Relaxed surfaces of MgB12H9 (P-3m1)

Miller indices refer to the conventional cell with roughly a = 8.8 Å, c = 6.9 Å. A slab's termination, or an adsorbate's site, needn't be the most stable one. Unless it was free, the lattice is the bulk crystal's, which may come from another functional.

A (0001) slab (48 B, 36 H and 4 Mg atoms), relaxed in r2SCAN:
88
Lattice="8.8418 0 0 -4.4209 7.6573 0 0 0 27.0892" pbc="T T F"
H 4.421 0.778 7.294
H 2.884 3.44 7.294
H 5.957 3.44 7.294
Mg 0 5.105 7.405
B 4.421 1.517 8.255
B 3.524 3.07 8.255
B 5.318 3.07 8.255
H 0 3.385 8.313
H -1.489 5.965 8.313
H 1.489 5.965 8.313
H 1.954 1.128 9.05
H 6.887 1.128 9.05
H 4.421 5.401 9.05
B 2.97 1.715 9.262
B 5.872 1.715 9.262
B 4.421 4.227 9.262
B 0 4.069 9.356
B -0.897 5.623 9.356
B 0.897 5.623 9.356
B 4.421 0.848 9.907
B 2.945 3.405 9.907
B 5.897 3.405 9.907
B -1.505 4.236 10.295
B 1.505 4.236 10.295
B 0 6.843 10.295
B 3.53 2.038 10.888
B 5.312 2.038 10.888
B 0 3.41 10.945
B 4.421 3.582 10.888
B -1.468 5.952 10.945
B 1.468 5.952 10.945
H 0 2.248 11.183
H -2.474 6.533 11.183
H 2.474 6.533 11.183
H 2.918 1.685 11.888
H 5.924 1.685 11.888
H 4.421 4.288 11.888
B -0.894 4.589 11.913
B 0.894 4.589 11.913
B 0 6.137 11.913
H -1.483 4.248 12.917
H 1.483 4.248 12.917
H 0 6.818 12.917
Mg 4.421 2.552 13.001
Mg 0 5.105 14.089
H 4.421 0.84 14.172
H 2.938 3.409 14.172
H 5.904 3.409 14.172
B 4.421 1.52 15.177
B 3.527 3.068 15.177
B 5.315 3.068 15.177
H 0 3.37 15.202
H -1.503 5.972 15.202
H 1.503 5.972 15.202
H 1.947 1.124 15.906
H 6.895 1.124 15.906
H 4.421 5.409 15.906
B 2.953 1.705 16.144
B 5.888 1.705 16.144
B 4.421 4.247 16.144
B 0 4.076 16.201
B -0.891 5.619 16.201
B 0.891 5.619 16.201
B 4.421 0.814 16.794
B 2.916 3.421 16.794
B 5.926 3.421 16.794
B -1.476 4.253 17.182
B 1.476 4.253 17.182
B 0 6.809 17.182
B 3.524 2.034 17.733
B 5.318 2.034 17.733
B 4.421 3.589 17.733
B 0 3.43 17.828
B -1.451 5.942 17.828
B 1.451 5.942 17.828
H 0 2.257 18.039
H -2.467 6.529 18.039
H 2.467 6.529 18.039
H 2.931 1.692 18.776
H 5.91 1.692 18.776
H 4.421 4.272 18.776
B -0.897 4.587 18.834
B 0.897 4.587 18.834
B 0 6.14 18.834
Mg 4.421 2.552 19.684
H -1.537 4.218 19.795
H 1.537 4.218 19.795
H 0 6.879 19.795

A (10-11) slab (72 B, 54 H and 6 Mg atoms), relaxed in r2SCAN:
132
Lattice="8.8418 0 0 4.4209 10.2884 0 0 0 30.6426" pbc="T T F"
H 3.012 1.835 7.381
H 6.031 1.969 7.455
H 8.762 2.136 8.334
B 3.611 2.374 8.323
B 4.433 3.88 8.276
H 5.583 9.645 8.293
B 5.391 2.415 8.352
H 11.561 9.855 8.459
Mg 2.775 0.23 8.598
H 1.91 4.256 8.962
H 6.855 4.443 9.13
B 2.941 3.725 9.223
H 4.579 0.11 9.272
B 8.756 1.435 9.292
B 5.859 3.817 9.311
B 5.112 10.14 9.331
B 12.213 10.214 9.385
B 4.517 1.333 9.457
B 4.349 4.601 9.836
B 2.945 2.084 9.99
B 5.925 2.174 10.069
H 4.297 5.797 10.063
H 4.241 7.87 10.158
B 1.446 1.214 10.273
B 7.342 1.313 10.393
B 4.277 9.033 10.4
B 8.871 2.054 10.924
B 3.463 3.484 10.911
B 5.798 9.798 10.931
B 5.248 3.534 10.958
B 4.407 1.993 11.064
H 6.816 9.186 11.08
B 11.75 9.924 11.067
H 8.947 3.245 11.178
H 10.728 9.394 11.364
H 2.825 3.934 11.841
B 0.931 0.873 11.937
H 5.807 4.01 11.928
B 7.996 0.945 12.008
H 4.392 1.329 12.049
Mg 4.334 5.414 12.08
B 4.398 9.655 12.055
H 5.883 6.713 12.447
H 11.711 6.751 12.507
H 1.604 1.275 12.87
H 7.448 1.375 13.011
Mg 8.945 2.726 13.186
H 7.412 4.109 13.442
H 8.875 6.765 13.436
B 5.295 7.092 13.447
B 4.419 8.648 13.415
H 10.398 4.142 13.504
B 3.51 7.114 13.481
H 4.385 4.75 14.143
H 6.905 8.975 14.229
H 10.812 9.03 14.316
B 7.988 4.524 14.427
B 8.864 6.061 14.392
B 5.894 8.388 14.442
B 9.769 4.545 14.464
B 4.408 5.924 14.459
B 11.815 8.422 14.495
B 2.941 6.714 15.124
B 5.914 6.681 15.071
B 4.454 9.184 15.085
H 8.896 2.203 15.195
H 0.053 0.074 15.387
B 7.361 5.853 15.391
B 10.337 5.885 15.443
B 8.873 3.385 15.475
B 8.832 6.649 16.032
B 7.394 4.161 16.054
B 10.313 4.192 16.107
B 4.442 6.485 16.114
B 3.568 8.023 16.111
B 5.348 8.004 16.077
H 6.39 3.557 16.247
H 2.482 3.607 16.33
H 8.813 7.838 16.31
B 7.933 5.49 17.047
B 8.837 3.95 17.136
B 9.717 5.507 17.077
H 4.452 5.766 17.061
H 5.966 8.389 17.053
H 11.837 8.417 17.108
Mg 4.492 9.818 17.362
H 7.415 0.904 17.621
H 1.586 1.01 17.603
H 7.305 5.891 18.014
H 10.305 5.917 18.065
Mg 8.786 7.304 18.316
B 8.829 2.929 18.493
H 4.574 1.128 18.629
B 8.02 1.341 18.587
B 0.95 1.398 18.564
H 10.329 8.692 18.554
H 7.369 8.856 18.589
H 6.366 3.185 19.325
H 2.432 3.395 19.313
H 4.587 9.329 19.374
B 1.402 2.758 19.537
B 0.109 0.232 19.629
B 4.551 0.386 19.562
B 7.405 2.653 19.571
B 9.776 9.107 19.553
B 7.995 9.207 19.57
B 7.455 0.975 20.246
B 1.543 1.069 20.233
B 8.799 3.546 20.174
H 8.74 6.816 20.283
H 8.793 4.711 20.404
B 6.036 0.101 20.561
B 3.051 0.249 20.59
B 8.825 7.995 20.574
Mg 3.143 2.58 20.992
B 4.628 0.911 21.238
B 7.959 2.367 21.233
B 9.713 2.428 21.203
B 10.341 8.701 21.188
B 7.42 8.861 21.23
B 8.92 0.856 21.273
H 11.314 8.035 21.356
H 6.379 8.318 21.414
H 4.842 2.101 21.537
H 1.535 2.858 22.148
H 0.136 0.151 22.223
H 7.345 2.727 22.185
B 8.882 8.617 22.168
B 9.873 10.034 22.257
B 8.062 10.146 22.274
H 6.097 0.099 23.189
H 3.049 0.278 23.219

A (10-10) slab (48 B, 36 H and 4 Mg atoms), relaxed in r2SCAN:
88
Lattice="6.8715 0 0 0 8.8418 0 0 0 27.9701" pbc="T T F"
H 2.777 4.421 7.131
B 0.161 4.421 7.253
H 1.025 1.944 7.449
H 1.025 6.898 7.449
B 1.772 4.421 7.824
H 5.035 2.916 8.021
B 0.785 2.956 8.022
B 0.785 5.886 8.022
H 5.035 5.925 8.021
B 6.04 3.524 8.361
B 6.04 5.318 8.361
H 5.829 0 8.584
Mg 3.909 4.421 8.851
B 1.77 3.529 9.38
B 1.77 5.313 9.38
H 1.813 0 9.698
B 6.073 0 9.746
B 0.153 2.931 9.737
H 2.771 2.931 9.726
B 0.153 5.911 9.737
H 2.771 5.91 9.726
B 6.042 4.421 9.91
B 0.815 0 10.401
B 0.79 4.421 10.547
H 4.096 1.491 10.575
B 6.71 1.487 10.573
H 5.041 4.421 10.608
H 4.096 7.351 10.575
B 6.71 7.355 10.573
B 5.095 0.891 10.919
B 5.095 7.951 10.919
Mg 2.947 0 11.431
H 1.039 4.421 11.709
B 0.816 0.892 11.947
B 0.816 7.949 11.947
H 1.815 1.501 12.297
B 6.075 1.461 12.277
H 1.815 7.341 12.297
B 6.075 7.381 12.277
B 5.096 0 12.462
H 5.833 2.468 12.858
H 5.833 6.374 12.858
H 4.097 0 13.154
B 6.712 0 13.151
B 0.16 0 14.819
H 2.775 0 14.816
H 1.038 2.468 15.112
H 1.038 6.374 15.112
B 1.775 0 15.508
B 0.797 1.461 15.693
H 5.057 1.501 15.673
H 5.057 7.341 15.673
B 0.797 7.381 15.693
B 6.055 0.892 16.023
B 6.055 7.949 16.023
H 5.833 4.421 16.261
Mg 3.924 0 16.539
B 1.776 0.891 17.051
B 1.776 7.951 17.051
B 0.162 1.487 17.397
H 2.776 1.491 17.395
H 1.831 4.421 17.362
B 6.082 4.421 17.423
B 0.162 7.355 17.397
H 2.776 7.351 17.395
B 6.056 0 17.569
B 0.829 4.421 18.06
B 0.799 0 18.224
H 4.1 2.931 18.244
B 6.719 2.931 18.233
H 4.1 5.91 18.244
B 6.719 5.911 18.233
H 5.058 0 18.272
B 5.102 3.529 18.59
B 5.102 5.313 18.59
Mg 2.963 4.421 19.12
H 1.042 0 19.386
B 0.832 3.524 19.609
B 0.832 5.318 19.609
H 1.837 2.916 19.949
B 6.087 2.956 19.948
H 1.837 5.925 19.949
B 6.087 5.886 19.948
B 5.1 4.421 20.146
H 5.846 1.944 20.522
H 5.846 6.898 20.522
B 6.711 4.421 20.717
H 4.094 4.421 20.84

A (01-11) slab (72 B, 54 H and 6 Mg atoms), relaxed in r2SCAN:
132
Lattice="8.8418 0 0 -4.4209 10.2884 0 0 0 32.6792" pbc="T T F"
H 4.531 2.442 7.023
B 4.523 2.476 8.21
H 3.098 0.383 8.446
H 6.007 0.339 8.647
H 2.008 3.225 8.575
H 6.971 3.251 8.717
B 3.647 1.266 9.132
B 3.024 2.921 9.115
B 5.406 1.215 9.182
B 5.941 2.904 9.199
B 4.479 3.895 9.198
H 0.033 0.761 9.514
Mg 1.91 0.022 9.828
B 3.541 3.621 10.636
B -0.017 0.928 10.731
B 4.461 0.898 10.664
B 2.964 1.942 10.686
B 5.934 1.925 10.732
B 5.331 3.608 10.683
H 0.026 3.537 10.828
H 2.903 4.488 11.216
H -0.008 10.103 11.169
H 5.936 4.483 11.288
H -2.929 9.143 11.332
H 2.92 9.159 11.287
B 7.358 1.485 11.55
B 0.011 2.526 11.45
B 1.492 1.503 11.558
B 4.426 2.381 11.601
B -3.561 10.095 11.804
B 3.509 10.077 11.76
H 4.423 6.68 12.236
Mg 4.411 4.593 12.597
H 4.383 2.439 12.819
B -0.869 2.346 12.965
B 0.91 2.348 12.974
B 1.473 0.678 13.186
B 7.393 0.685 13.171
B 4.412 9.893 13.313
B 4.423 6.842 13.442
H 1.508 3.282 13.467
H 7.382 3.289 13.457
H 2.484 0.41 13.747
H -1.952 7.635 13.742
H 1.953 7.628 13.732
H 6.391 0.446 13.765
B 0.017 1.217 14.021
H 2.929 4.769 13.988
H 5.918 4.771 13.989
B 4.42 8.439 14.193
B -2.963 7.364 14.304
B 2.962 7.361 14.298
B 3.534 5.7 14.487
B 5.313 5.701 14.489
H -0.008 5.454 14.635
Mg -0.008 3.417 14.928
H 0.021 1.391 15.226
B 3.525 8.195 15.721
B 5.309 8.199 15.725
B -0.003 5.592 15.85
B 2.933 6.521 15.91
B 5.907 6.526 15.917
B 4.422 5.482 15.999
H 0.006 8.183 16.022
H -2.929 9.128 16.237
H 2.913 9.122 16.229
H -1.507 3.516 16.368
H 1.492 3.507 16.359
H 4.421 4.455 16.595
B 0.003 7.154 16.615
B -1.486 6.117 16.7
B 1.487 6.108 16.691
B 4.417 7.047 16.757
B -0.895 4.44 16.881
B 0.889 4.435 16.875
H -0.053 0.964 17.367
Mg 4.401 9.225 17.661
H 4.413 7.19 17.97
B -0.882 6.934 18.129
B 0.898 6.925 18.122
B -1.454 5.272 18.309
B 1.463 5.261 18.299
B 0.001 4.191 18.408
B -0.036 1.131 18.572
H 1.51 7.85 18.624
H -1.478 7.864 18.638
H 2.44 1.882 18.811
H 6.348 1.953 18.872
H 2.473 4.987 18.859
H 6.379 5.003 18.875
H -2.986 9.334 19.114
H 2.884 9.364 19.125
B 0.01 5.783 19.164
B 0.006 2.738 19.288
B 1.441 1.648 19.411
B 7.362 1.676 19.423
B 7.914 0.001 19.62
B -3.569 10.278 19.613
H 0.052 10.156 19.781
Mg 0.038 8.022 20.03
H 0.018 5.938 20.372
B -0.851 2.535 20.807
B 0.922 2.54 20.832
B 1.483 0.837 21.026
B 7.349 0.844 21.042
B 0 10.238 20.996
B 4.403 10.093 21.133
H 1.523 3.448 21.307
H -1.475 3.481 21.302
H -1.486 8.122 21.346
H 4.394 2.522 21.365
H 1.541 8.156 21.433
B 2.905 0.405 21.846
H 4.386 9.08 21.751
B 5.872 0.425 21.911
B 0.032 1.397 21.858
B 4.362 1.452 21.896
B -0.897 9.019 21.935
B 0.891 9.027 21.993
Mg 6.995 2.287 22.818
H 0.007 1.551 23.08
B 5.168 1.13 23.441
B 3.412 1.156 23.381
B -0.052 8.775 23.432
B -1.524 9.749 23.401
B 1.391 9.769 23.502
H 2.797 2.036 23.893
H -2.554 9.402 23.884
H 5.692 2.043 24.112
H 2.408 9.491 24.055
B -0.117 10.217 24.387
H -0.133 10.277 25.573
